Relaxed crystal structures

Ba2Ru7O18 (P-1), relaxed in r2SCAN+U:
{"group": "P-1", "cell": {"a": 6.803, "b": 7.166, "c": 7.502, "alpha": 93.55, "beta": 94.02, "gamma": 115.27}, "sites": [["Ba", "2i", 0.3195, 0.6926, 0.1268], ["Ru", "1a", 0, 0, 0], ["Ru", "2i", 0.1768, 0.3841, 0.6997], ["Ru", "2i", 0.1938, 0.8761, 0.6827], ["Ru", "2i", 0.3947, 0.2786, 0.3807], ["O", "2i", 0.0849, 0.2711, 0.9161], ["O", "2i", 0.0888, 0.7739, 0.4397], ["O", "2i", 0.1052, 0.1316, 0.254], ["O", "2i", 0.0944, 0.5968, 0.7663], ["O", "2i", 0.274, 0.9931, 0.928], ["O", "2i", 0.2933, 0.1776, 0.6137], ["O", "2i", 0.3191, 0.5128, 0.4814], ["O", "2i", 0.4802, 0.5648, 0.8151], ["O", "2i", 0.4947, 0.9139, 0.6667]]}
